Relaxed structures: C2 Ni5Ge3(001) on F-43m BP(111)B

1 cell of Ni5Ge3(001) on 4 of BP(111)B, with [110] along [10-1]; the film is strained by +3.7% and −3.9% in the plane and +0.5% along its normal. The learned potential PET-MAD placed the film on the substrate, for up to three pairs of terminations. DFT then relaxed up to 6 Å on each side of the interface, with the rest of the substrate held and the rest of the film rigid, and the same atoms of each slab alone.

The strained slab of C2 Ni5Ge3(001) alone (18 Ge and 30 Ni atoms), relaxed in r2SCAN+rVV10:
48
Lattice="6.4021 0 0 -3.201 5.5444 0 0 0 28.8" pbc="T T F"
Ni 1.026 0.08 6.776
Ge 4.17 3.357 7.089
Ni 3.41 1.238 7.234
Ge 1.971 5.32 7.159
Ni -0.184 4.372 7.519
Ni -0.413 1.889 7.827
Ni 1.933 3.192 8.23
Ge 1.767 0.816 8.755
Ni 4.103 2.395 9.398
Ni 0.977 5.381 9.433
Ge -0.171 3.375 9.732
Ni -0.231 1.062 10.208
Ge 2.954 4.242 10.232
Ni 1.894 2.237 10.61
Ni -1.301 5.2 10.835
Ge 4.021 1.115 11.422
Ni 0.679 4.106 11.985
Ni 2.928 5.325 12.32
Ge 0.748 1.795 12.562
Ni 2.832 2.895 12.762
Ge -1.486 4.003 12.991
Ni 2.739 0.471 13.273
Ni 4.984 1.704 13.568
Ge 1.601 4.661 14.132
Ni 0.556 0.554 14.71
Ni 3.822 3.549 14.998
Ge 2.586 1.66 15.273
Ni -0.536 4.833 15.506
Ge -0.454 2.473 15.722
Ni 4.71 0.582 15.951
Ni 1.591 3.587 16.285
Ge -2.662 4.993 16.847
Ni 3.504 2.409 17.431
Ni -0.643 3.704 17.663
Ge 3.816 0.065 18.001
Ni -0.562 1.28 18.032
Ge 1.395 2.528 18.591
Ni 1.635 0.18 18.855
Ni 2.628 4.487 18.961
Ge 4.569 2.854 19.488
Ni 0.208 4.276 19.969
Ni 0.209 1.463 20.445
Ge 2.399 0.701 21.144
Ni 2.082 3.029 21.089
Ni -2.16 4.423 21.144
Ge 2.038 5.328 21.226
Ni 4.315 1.891 21.555
Ge -0.19 3.194 22.066

The interface (36 B, 18 Ge, 30 Ni and 36 P atoms), relaxed in r2SCAN+rVV10:
120
Lattice="6.4021 0 0 -3.201 5.5444 0 0 0 51.84" pbc="T T F"
B 0.001 0.061 6.687
B -1.555 2.751 6.686
B 1.553 2.755 6.686
P 1.666 0.895 6.864
P 4.736 0.891 6.865
P 3.2 3.703 6.917
P -0.001 3.779 6.862
B 1.612 0.921 8.905
B 4.798 0.921 8.906
B 0.004 3.706 8.904
B 3.204 3.699 8.958
P 0.004 1.849 9.55
P 3.204 1.844 9.565
P -1.592 4.624 9.564
P 1.598 4.625 9.565
B 0 1.848 11.523
B 3.201 1.848 11.523
B -1.601 4.62 11.523
B 1.601 4.62 11.523
P 0 0 12.176
P 3.201 0 12.176
P -1.601 2.772 12.176
P 1.601 2.772 12.176
B 0 0 14.136
B 3.201 0 14.136
B -1.6 2.772 14.136
B 1.601 2.772 14.136
P 1.601 0.924 14.79
P 4.802 0.924 14.79
P 0 3.696 14.79
P 3.201 3.696 14.79
B 1.601 0.924 16.75
B 4.802 0.924 16.75
B 0 3.696 16.75
B 3.201 3.696 16.75
P 0 1.848 17.403
P 3.201 1.848 17.403
P -1.601 4.62 17.403
P 1.601 4.62 17.403
B 0 1.848 19.363
B 3.201 1.848 19.363
B -1.601 4.62 19.363
B 1.601 4.62 19.363
P 0 0 20.017
P 3.201 0 20.017
P -1.6 2.772 20.017
P 1.601 2.772 20.017
B 0 0 21.977
B 3.201 0 21.977
B -1.601 2.772 21.977
B 1.601 2.772 21.977
P 1.601 0.924 22.631
P 4.802 0.924 22.631
P 0 3.696 22.631
P 3.201 3.696 22.631
B 1.593 0.919 24.602
B 4.786 0.921 24.588
B -0.01 3.678 24.59
B 3.187 3.697 24.583
P -1.609 4.603 25.226
P 1.58 4.62 25.239
P -0.023 1.827 25.264
P 3.197 1.86 25.251
B -0.036 1.794 27.245
B 3.201 1.878 27.23
B -1.617 4.597 27.168
B 1.575 4.63 27.202
P 3.155 0.015 27.806
P 1.551 2.774 27.813
P 3.2 5.478 27.893
P -1.583 2.789 27.975
B 1.441 2.927 29.709
Ni 3.415 2.198 29.978
Ni 3.515 4.762 29.996
Ni -0.705 3.073 30.146
Ge -0.6 5.449 30.137
Ge 5.346 0.849 30.774
Ni 1.229 1.628 31.147
Ni 1.256 4.218 31.14
Ge 3.605 3.456 31.916
Ni 3.386 0.982 32.373
Ni -0.734 2.245 32.678
Ni 2.323 5.324 33.127
Ge 0.143 4.295 33.176
Ge 1.224 0.793 33.442
Ni 2.089 2.879 33.607
Ni -2.034 4.001 34.079
Ge 4.349 1.483 34.531
Ni 0.035 2.894 35.129
Ni 0.1 0.345 35.417
Ge 2.066 4 35.691
Ni 2.144 1.629 35.924
Ge -0.975 4.813 36.14
Ni 4.189 2.922 36.37
Ni 4.271 0.383 36.704
Ge 0.018 1.789 37.265
Ni 3.062 4.77 37.819
Ni 2.109 0.445 38.155
Ge 3.131 2.459 38.397
Ni -1.188 3.559 38.596
Ge 0.897 4.667 38.825
Ni 5.122 1.135 39.107
Ni 0.965 2.368 39.403
Ge -2.418 5.326 39.967
Ni 2.928 1.303 40.566
Ni -0.288 4.242 40.761
Ge 5.108 2.195 41.137
Ni 1.856 5.373 41.182
Ge 1.756 3.056 41.715
Ni 3.911 4.022 41.986
Ni 0.687 1.006 42.079
Ge 3.047 0.135 42.609
Ni -0.334 3.224 43.083
Ni 2.08 4.596 43.584
Ni 1.659 2.198 44.231
Ge -0.36 1.097 44.325
Ge 3.84 3.085 44.265
Ni -1.67 5.179 44.272
Ni 3.757 0.829 44.675
Ge 0.381 4.086 45.21

The strained slab of C2 Ni5Ge3(001) alone (18 Ge and 30 Ni atoms), relaxed in r2SCAN+rVV10:
48
Lattice="6.4021 0 0 -3.201 5.5444 0 0 0 28.8" pbc="T T F"
Ni 3.617 4.572 6.772
Ge 2.351 0.215 7.077
Ge -0.445 1.137 7.154
Ni 3.809 1.933 7.218
Ni -0.702 3.477 7.508
Ni 1.33 4.915 7.808
Ni 1.38 2.241 8.223
Ge 3.358 3.557 8.751
Ni 3.16 0.761 9.384
Ni -0.992 1.974 9.425
Ge 0.17 3.969 9.724
Ge 0.986 0.827 10.203
Ni 2.144 5.174 10.18
Ni 2.188 2.747 10.62
Ni -1.973 4.042 10.824
Ge 4.218 1.466 11.407
Ni -0.042 2.884 11.991
Ni 0.023 0.335 12.279
Ge 1.988 3.99 12.553
Ni 2.067 1.619 12.786
Ge -1.052 4.802 13.002
Ni 4.112 2.912 13.232
Ni 4.194 0.373 13.566
Ge -0.059 1.779 14.127
Ni 2.984 4.76 14.681
Ni 2.032 0.435 15.017
Ge 3.054 2.448 15.259
Ni -1.265 3.549 15.459
Ge 0.82 4.657 15.688
Ni 5.045 1.125 15.97
Ni 0.887 2.358 16.265
Ge -2.496 5.315 16.829
Ni 2.851 1.292 17.429
Ni -0.366 4.232 17.624
Ge 5.031 2.185 17.999
Ni 1.779 5.362 18.044
Ge 1.679 3.046 18.578
Ni 3.833 4.012 18.848
Ni 0.609 0.995 18.941
Ge 2.969 0.124 19.471
Ni -0.412 3.213 19.945
Ni 2.003 4.586 20.446
Ni 1.582 2.188 21.093
Ge 3.763 3.074 21.127
Ni -1.748 5.168 21.134
Ge -0.438 1.087 21.188
Ni 3.679 0.819 21.537
Ge 0.303 4.075 22.073

The interface (36 B, 18 Ge, 30 Ni and 36 P atoms), relaxed in r2SCAN+rVV10:
120
Lattice="6.4021 0 0 -3.201 5.5444 0 0 0 51.84" pbc="T T F"
B 0.001 0.061 6.603
B -1.555 2.751 6.602
B 1.553 2.755 6.602
P 1.666 0.895 6.781
P 4.736 0.891 6.782
P 3.2 3.703 6.833
P -0.001 3.779 6.778
B 1.612 0.921 8.821
B 4.798 0.921 8.822
B 0.004 3.706 8.82
B 3.204 3.699 8.874
P 0.004 1.849 9.466
P 3.204 1.844 9.482
P -1.592 4.624 9.48
P 1.598 4.625 9.482
B 0 1.848 11.439
B 3.201 1.848 11.439
B -1.601 4.62 11.439
B 1.601 4.62 11.439
P 0 0 12.092
P 3.201 0 12.092
P -1.601 2.772 12.092
P 1.601 2.772 12.092
B 0 0 14.052
B 3.201 0 14.052
B -1.6 2.772 14.052
B 1.601 2.772 14.052
P 1.601 0.924 14.706
P 4.802 0.924 14.706
P 0 3.696 14.706
P 3.201 3.696 14.706
B 1.601 0.924 16.666
B 4.802 0.924 16.666
B 0 3.696 16.666
B 3.201 3.696 16.666
P 0 1.848 17.32
P 3.201 1.848 17.32
P -1.601 4.62 17.32
P 1.601 4.62 17.32
B 0 1.848 19.28
B 3.201 1.848 19.28
B -1.601 4.62 19.28
B 1.601 4.62 19.28
P 0 0 19.933
P 3.201 0 19.933
P -1.6 2.772 19.933
P 1.601 2.772 19.933
B 0 0 21.893
B 3.201 0 21.893
B -1.601 2.772 21.893
B 1.601 2.772 21.893
P 1.601 0.924 22.547
P 4.802 0.924 22.547
P 0 3.696 22.547
P 3.201 3.696 22.547
B 1.597 0.913 24.5
B 4.796 0.915 24.507
B 0.007 3.699 24.513
B 3.198 3.689 24.513
P -0.004 1.842 25.126
P 3.192 1.836 25.163
P -1.605 4.609 25.163
P 1.613 4.621 25.201
B -0.007 1.833 27.052
B 3.176 1.819 27.136
B -1.61 4.617 27.127
B 1.641 4.631 27.208
P 4.791 2.743 27.718
P 1.569 2.754 27.773
P -0.006 5.512 27.778
P 0.054 0.045 27.878
B 1.232 2.437 29.637
Ge -1.175 2.298 29.971
Ni 0.459 0.57 30.053
Ge -0.461 5.417 30.107
Ge 2.759 4.241 31.045
Ni 0.51 3.594 31.067
Ni 2.349 1.879 31.183
Ni 4.591 0.56 31.481
Ni 4.53 3.054 32.049
Ge 0.28 1.596 32.42
Ni 2.167 3.32 33.209
Ni -0.023 4.651 33.187
Ge 3.445 1.383 33.472
Ni 5.395 0.137 33.905
Ge -2.193 4.424 34.001
Ni -0.863 2.547 34.292
Ni 1.328 1.202 34.529
Ge 1.046 3.881 35.166
Ni 3.199 2.468 35.701
Ni 3.267 5.025 36.037
Ge 5.235 1.372 36.279
Ni -1.078 3.727 36.479
Ge 2.206 0.542 36.708
Ni 0.975 2.435 36.989
Ni 1.029 4.995 37.285
Ge 3.179 3.544 37.849
Ni -0.188 0.585 38.427
Ni -1.149 4.911 38.715
Ge -0.131 2.897 38.989
Ni 1.962 1.779 39.222
Ge 4.047 0.67 39.438
Ni 1.864 4.197 39.668
Ni 4.104 2.998 40.002
Ge 0.793 0.005 40.584
Ni -0.32 4.087 41.162
Ni 2.88 1.115 41.391
Ge 1.864 3.159 41.746
Ni 1.829 5.535 41.711
Ge 4.92 2.284 42.251
Ni 0.671 1.352 42.581
Ni 3.777 4.324 42.621
Ge -0.084 5.241 43.255
Ni 2.88 2.078 43.759
Ni 5.271 0.703 44.128
Ni -1.351 3.233 44.438
Ni 1.417 0.11 44.718
Ge 0.679 2.223 44.916
Ge 2.886 4.157 44.926
Ni 0.619 4.488 45.251

The strained slab of C2 Ni5Ge3(001) alone (18 Ge and 30 Ni atoms), relaxed in r2SCAN+rVV10:
48
Lattice="6.4021 0 0 -3.201 5.5444 0 0 0 28.8" pbc="T T F"
Ge 4.881 2.039 6.661
Ni 0.421 0.765 7.281
Ni 0.499 3.259 7.612
Ge 2.7 4.191 7.61
Ni 2.625 1.892 7.748
Ge -0.852 5.097 7.659
Ni 4.529 0.358 8.344
Ni 4.568 3.082 8.815
Ge 0.23 1.747 9.328
Ni 2.199 3.279 9.878
Ni -0.027 4.475 9.907
Ge 3.37 1.301 10.222
Ni 5.359 0.085 10.725
Ge -2.206 4.449 10.792
Ni -1.014 2.51 11.152
Ni 1.258 1.243 11.375
Ge 1.048 3.798 11.943
Ni 3.173 2.41 12.52
Ni 3.242 4.967 12.856
Ge 5.21 1.314 13.098
Ni -1.103 3.669 13.298
Ge 2.18 0.484 13.527
Ni 0.949 2.377 13.809
Ni 1.004 4.938 14.104
Ge 3.154 3.486 14.668
Ni -0.214 0.527 15.246
Ni -1.175 4.853 15.534
Ge -0.157 2.839 15.808
Ni 1.936 1.721 16.041
Ge 4.021 0.612 16.258
Ni 1.839 4.139 16.487
Ni 4.079 2.94 16.821
Ge -2.434 5.491 17.403
Ni -0.345 4.029 17.981
Ni 2.855 1.057 18.21
Ni 1.803 5.477 18.53
Ge 1.838 3.101 18.565
Ge 4.894 2.226 19.07
Ni 0.646 1.294 19.4
Ni 3.752 4.266 19.44
Ge -0.109 5.183 20.074
Ni 2.854 2.021 20.578
Ni 5.245 0.645 20.948
Ni -1.377 3.175 21.257
Ni 1.391 0.052 21.537
Ge 0.653 2.166 21.735
Ge 2.861 4.099 21.745
Ni 0.593 4.43 22.07
